Relaxed structures from a DFT study of a Si dangling bond (backed by three Si) near the interface of SiO2 on Si0.75Ge0.25(001) strained to Si

They can include metastable forms and reference structures, such as a clean host or a free molecule. Learned potentials proposed many of the starting structures, and made any amorphous part.

A reaction's end (Ge20H6O69Si113, charge -1, net moment 1 μB), relaxed in r2SCAN:
208
Lattice="10.8886 0 0 0 10.8886 0 0.5327 0.1803 30.2467" pbc="T T T"
O 2.828 8.203 0.144
O 8.342 2.714 0.245
Si 1.674 7.111 0.61
Si 3.948 9.32 0.644
Si 1.305 1.29 0.727
Si 4.421 4.119 0.654
Si 7.267 1.573 0.777
Si 7.475 7.386 0.779
Si 9.16 9.108 0.762
Si 9.454 3.78 0.852
Si 2.827 5.42 1.854
Si 2.842 0.04 1.982
Si 8.339 5.525 1.979
Si 0.109 8.208 1.98
Si 5.593 8.208 1.95
Si 5.7 2.775 2.067
Si 8.306 10.852 2.104
Si 0.058 2.608 2.187
Si 4.228 1.41 3.333
Si 1.519 4.07 3.322
Si 4.215 6.785 3.267
Si 7.019 4.156 3.41
Si 9.714 6.812 3.385
Si 1.486 9.555 3.355
Si 6.867 9.552 3.416
Si 9.62 1.284 3.531
Si 2.889 2.763 4.71
Ge 5.542 5.449 4.748
Si 2.883 8.173 4.657
Si 8.31 8.19 4.707
Si 8.32 2.761 4.786
Ge 0.148 5.405 4.763
Ge 0.132 10.821 4.848
Ge 5.516 10.908 4.793
Ge 1.547 6.835 6.135
Si 4.161 9.498 6.147
Ge 1.533 1.401 6.157
Ge 6.939 1.413 6.182
Si 4.198 4.079 6.162
Si 9.669 4.057 6.189
Ge 6.959 6.847 6.152
Si 9.615 9.475 6.195
Si 2.875 5.439 7.542
Si 8.309 5.424 7.523
Si 11.004 8.149 7.529
Si 5.545 8.193 7.53
Si 2.851 10.866 7.532
Si 8.297 10.879 7.545
Si 11.018 2.723 7.56
Si 5.548 2.756 7.551
Si 4.186 1.379 8.872
Si 9.638 1.369 8.913
Si 1.519 4.064 8.895
Si 6.955 4.078 8.898
Si 4.205 6.83 8.908
Si 9.651 6.791 8.882
Si 1.483 9.507 8.884
Si 6.922 9.53 8.896
Si 8.295 8.156 10.218
Si 2.881 2.732 10.269
Si 8.3 2.74 10.286
Ge 5.568 5.428 10.286
Ge 11 5.395 10.267
Si 2.85 8.195 10.27
Ge 10.989 10.847 10.289
Ge 5.522 10.902 10.268
Si 9.591 9.463 11.648
Ge 1.528 1.363 11.677
Ge 6.892 1.411 11.704
Si 4.215 4.058 11.694
Si 9.652 4.056 11.703
Ge 1.513 6.787 11.673
Ge 6.973 6.826 11.695
Si 4.158 9.561 11.682
Si 11.029 2.71 13.044
Si 10.929 8.095 13.004
Si 5.545 8.227 12.993
Si 8.22 10.81 12.984
Si 2.906 5.418 13.065
Si 8.329 5.42 13.092
Si 2.851 10.893 13.131
Si 5.526 2.773 13.159
Si 9.599 1.278 14.249
Si 1.411 9.421 14.313
Si 1.548 4.045 14.404
Si 4.258 6.877 14.369
Si 6.87 9.518 14.425
Si 6.969 4.124 14.499
Si 9.638 6.792 14.493
Si 4.173 1.412 14.556
Si 10.885 10.739 15.583
Si 8.364 2.639 15.698
Si 2.796 8.149 15.7
Ge 11.081 5.401 15.812
Ge 5.759 5.728 15.84
Si 8.261 8.209 15.8
Si 3.015 2.964 15.941
Ge 5.568 10.908 15.903
O 1.061 0.868 16.312
Si 10.065 3.608 16.977
Si 4.197 4.593 17.08
Si 1.804 6.563 17.118
Si 3.947 9.601 17.097
Si 9.405 9.746 17.091
Si 7.288 1.152 17.15
Si 0.8 1.999 17.441
O 2.308 2.615 17.447
Ge 6.927 7.171 17.498
O 3.017 5.595 17.655
O 8.358 10.895 17.657
H 3.02 10.521 17.814
H 9.638 3.972 18.341
O 5.004 3.97 18.355
O 1.097 7.206 18.44
O 9.982 8.962 18.421
O 6.795 2.003 18.459
Si 5.333 8.557 18.611
O 11.198 1.216 18.774
Si 6.31 3.402 19.108
O 7.537 4.471 19.159
O 9.583 6.411 19.196
Si 10.623 7.667 19.165
Si 7.998 6.028 19.378
O 5.931 9.848 19.465
O 4.754 7.53 19.77
Si 10.915 1.239 20.357
O 5.838 3.114 20.615
O 9.325 1.18 20.725
O 11.034 8.134 20.662
O 0.662 2.604 20.914
O 4.644 0.792 21.025
O 7.742 6.333 20.972
Si 5.635 10.409 20.959
O 0.695 10.778 20.974
O 3.252 2.971 21.255
Si 4.561 7.671 21.375
Si 4.713 2.348 21.473
O 1.586 4.971 21.64
Si 10.929 9.437 21.612
O 7.033 10.896 21.584
O 3.036 7.272 21.733
Si 8.59 0.255 21.847
Si 1.776 3.351 21.805
O 4.929 9.2 21.789
O 9.349 9.713 21.872
O 5.518 6.674 22.207
Si 7.018 6.116 22.41
Si 2.327 6.076 22.56
O 6.994 4.555 22.87
O 5.212 2.532 23.006
O 0.787 9.163 23.01
O 8.741 0.971 23.281
O 1.516 2.835 23.311
O 3.471 5.251 23.353
O 7.705 6.971 23.605
O 1.334 6.693 23.669
Si 6.21 3.507 23.836
H 1.966 3.249 24.055
Si 0.663 8.067 24.187
O 10.015 7.76 24.488
Si 8.1 1.215 24.737
O 7.213 2.569 24.685
O 5.346 4.373 24.897
Si 3.925 5.129 24.891
Si 8.581 7.225 24.943
O 7.198 10.808 25.155
O 1.364 8.62 25.514
O 2.754 4.219 25.554
O 4.052 6.589 25.558
O 8.733 5.821 25.749
O 9.335 1.45 25.752
O 7.955 8.371 25.912
O 5.441 8.844 25.958
H 2.832 10.601 26.075
Si 6.888 9.567 26.165
O 0.767 2.706 26.399
Si 4.546 7.673 26.66
Si 2.145 9.447 26.665
Si 10.164 2.249 26.882
Si 2.043 3.583 26.863
O 9.359 3.622 27.217
Si 8.979 5.203 27.23
O 3.248 8.411 27.288
O 3.13 2.633 27.582
O 5.299 4.168 27.656
O 6.935 10.198 27.66
O 1.639 4.803 27.828
O 5.405 6.846 27.764
O 1.09 9.978 27.769
O 10.197 6.044 27.92
O 5.383 1.46 27.973
O 10.354 1.204 28.108
O 7.61 5.382 28.06
Si 4.582 2.835 28.262
Si 6.028 5.46 28.343
Si 6.164 0.25 28.737
Si 0.587 5.552 28.802
Si 11.034 10.786 28.811
O 9.933 9.766 29.423
O 1.388 6.757 29.516
O 5.111 10.211 29.543
H 7.723 7.327 29.59
O 7.233 0.957 29.708
O 4.439 3.132 29.846
O 10.916 4.474 29.853
O 5.774 5.378 29.944
H 2.362 2.431 30
O 0.997 0.366 30.092

A reaction's end (Ge20H6O69Si113, charge -1, net moment 1 μB), relaxed in r2SCAN:
208
Lattice="10.8886 0 0 0 10.8886 0 0.5327 0.1803 30.2467" pbc="T T T"
O 2.817 8.211 0.132
O 8.321 2.724 0.233
Si 7.11 7.022 0.44
Si 1.683 7.105 0.598
Si 4.431 4.111 0.66
H 8.306 8.226 0.747
Si 3.954 9.308 0.652
Si 1.348 1.362 0.767
Si 7.245 1.595 0.774
Si 9.396 9.349 0.826
Si 9.406 3.807 0.87
Si 2.818 5.407 1.846
Si 5.582 8.124 1.921
Si 2.848 0.042 1.994
Si 8.229 5.529 1.969
Si 0.164 8.193 2.022
Si 8.281 0.024 2.145
Si 5.694 2.779 2.091
Si 10.898 2.611 2.197
Si 4.224 1.406 3.346
Si 1.498 4.061 3.313
Si 4.183 6.782 3.282
Si 9.656 6.808 3.345
Si 7.011 4.142 3.449
Si 6.858 9.5 3.368
Si 1.506 9.567 3.391
Si 9.604 1.307 3.581
Si 2.874 2.762 4.712
Ge 0.116 5.411 4.732
Si 2.87 8.162 4.687
Si 8.297 8.185 4.7
Si 8.296 2.758 4.835
Ge 5.516 5.443 4.756
Ge 5.523 10.879 4.767
Ge 0.119 10.818 4.863
Ge 1.512 6.823 6.136
Ge 6.943 6.842 6.149
Ge 1.523 1.4 6.164
Ge 6.918 1.383 6.194
Si 4.178 4.073 6.168
Si 9.663 4.068 6.197
Si 4.163 9.494 6.151
Si 9.598 9.466 6.197
Si 2.852 5.433 7.543
Si 8.296 5.426 7.526
Si 10.983 8.142 7.535
Si 5.539 8.188 7.535
Si 2.845 10.862 7.532
Si 5.528 2.743 7.552
Si 11.007 2.725 7.564
Si 8.285 10.866 7.555
Si 4.17 1.373 8.879
Si 9.626 1.366 8.912
Si 1.506 4.059 8.903
Si 6.942 4.069 8.892
Si 4.189 6.825 8.904
Si 9.633 6.789 8.891
Si 1.472 9.501 8.879
Si 6.911 9.521 8.906
Si 8.281 8.15 10.229
Si 2.867 2.726 10.275
Si 8.287 2.736 10.284
Ge 5.553 5.42 10.28
Ge 10.986 5.391 10.271
Si 2.837 8.19 10.267
Ge 10.979 10.843 10.285
Ge 5.509 10.897 10.271
Si 9.581 9.461 11.648
Ge 1.514 1.356 11.678
Ge 6.88 1.408 11.702
Si 9.638 4.05 11.703
Si 4.204 4.053 11.694
Ge 1.502 6.783 11.672
Ge 6.957 6.816 11.696
Si 4.145 9.555 11.681
Si 11.017 2.704 13.043
Si 10.918 8.091 13.002
Si 5.533 8.222 12.991
Si 8.209 10.808 12.981
Si 2.896 5.414 13.063
Si 8.316 5.414 13.091
Si 2.84 10.887 13.13
Si 5.516 2.769 13.158
Si 9.587 1.274 14.247
Si 1.401 9.416 14.311
Si 1.537 4.042 14.4
Si 4.248 6.872 14.367
Si 6.86 9.514 14.421
Si 6.959 4.119 14.498
Si 9.627 6.789 14.489
Si 4.163 1.407 14.553
Si 10.876 10.736 15.579
Si 8.355 2.635 15.696
Si 2.787 8.145 15.695
Ge 11.071 5.398 15.807
Ge 5.75 5.725 15.837
Si 8.253 8.209 15.795
Si 3.008 2.962 15.934
Ge 5.559 10.905 15.899
O 1.054 0.869 16.299
Si 10.057 3.606 16.973
Si 7.279 1.149 17.147
Si 4.189 4.59 17.077
Si 1.797 6.559 17.111
Si 3.936 9.599 17.09
Si 9.397 9.746 17.088
Si 0.793 1.999 17.429
O 2.302 2.613 17.441
Ge 6.918 7.172 17.49
O 3.008 5.591 17.651
O 8.348 10.892 17.655
H 3.008 10.519 17.807
H 9.633 3.965 18.34
O 4.995 3.968 18.354
O 1.091 7.206 18.433
O 9.975 8.961 18.417
O 6.788 2.002 18.456
Si 5.322 8.556 18.604
O 11.191 1.214 18.76
Si 6.303 3.402 19.105
O 7.528 4.473 19.154
O 9.577 6.408 19.182
Si 10.616 7.664 19.156
Si 7.991 6.03 19.365
O 5.917 9.847 19.458
O 4.743 7.527 19.761
Si 10.914 1.233 20.343
O 5.837 3.113 20.612
O 9.325 1.171 20.711
O 11.027 8.127 20.654
O 0.664 2.594 20.906
O 4.651 0.788 21.039
O 7.737 6.347 20.957
Si 5.634 10.4 20.957
O 0.7 10.771 20.952
O 3.253 2.96 21.26
Si 4.554 7.663 21.366
Si 4.717 2.346 21.478
O 1.587 4.96 21.625
Si 10.938 9.434 21.599
O 7.039 10.872 21.574
O 3.03 7.263 21.727
Si 8.593 0.25 21.838
Si 1.774 3.342 21.799
O 4.925 9.191 21.784
O 9.363 9.716 21.88
O 5.509 6.662 22.194
Si 7.017 6.125 22.396
Si 2.321 6.065 22.55
O 7.011 4.564 22.856
O 5.221 2.545 23.008
O 0.817 9.162 22.986
O 8.73 0.984 23.263
O 1.506 2.834 23.307
O 3.459 5.239 23.353
O 1.317 6.679 23.65
O 7.693 6.993 23.588
Si 6.223 3.524 23.828
H 1.958 3.245 24.051
Si 0.666 8.066 24.159
O 10.009 7.79 24.443
Si 8.107 1.233 24.724
O 7.225 2.59 24.682
O 5.366 4.403 24.884
Si 3.938 5.147 24.885
Si 8.583 7.252 24.916
O 7.205 10.832 25.159
O 4.064 6.62 25.523
O 1.369 8.602 25.491
O 2.79 4.243 25.588
O 9.358 1.467 25.719
O 8.748 5.85 25.72
O 7.97 8.395 25.894
O 5.457 8.859 25.953
H 2.863 10.588 25.973
Si 6.901 9.585 26.164
O 0.789 2.734 26.355
Si 4.554 7.69 26.641
Si 2.167 9.461 26.604
Si 10.184 2.286 26.834
Si 2.053 3.599 26.875
O 9.376 3.65 27.169
Si 8.981 5.225 27.198
O 3.256 8.435 27.263
O 3.114 2.635 27.618
O 5.277 4.171 27.647
O 1.114 10.038 27.686
O 6.945 10.204 27.663
O 5.386 6.844 27.751
O 1.618 4.797 27.853
O 10.189 6.061 27.908
O 5.38 1.45 27.958
O 7.594 5.362 28.003
O 10.38 1.263 28.076
Si 4.587 2.826 28.26
Si 6.024 5.463 28.317
Si 6.16 0.246 28.738
Si 0.563 5.565 28.811
Si 11.135 10.884 28.754
O 1.37 6.775 29.515
O 10.068 9.889 29.47
O 5.11 10.21 29.55
O 7.221 0.96 29.715
O 4.503 3.107 29.849
O 10.878 4.513 29.879
O 5.785 5.371 29.931
O 1.18 0.495 29.958
H 2.436 2.621 30.191
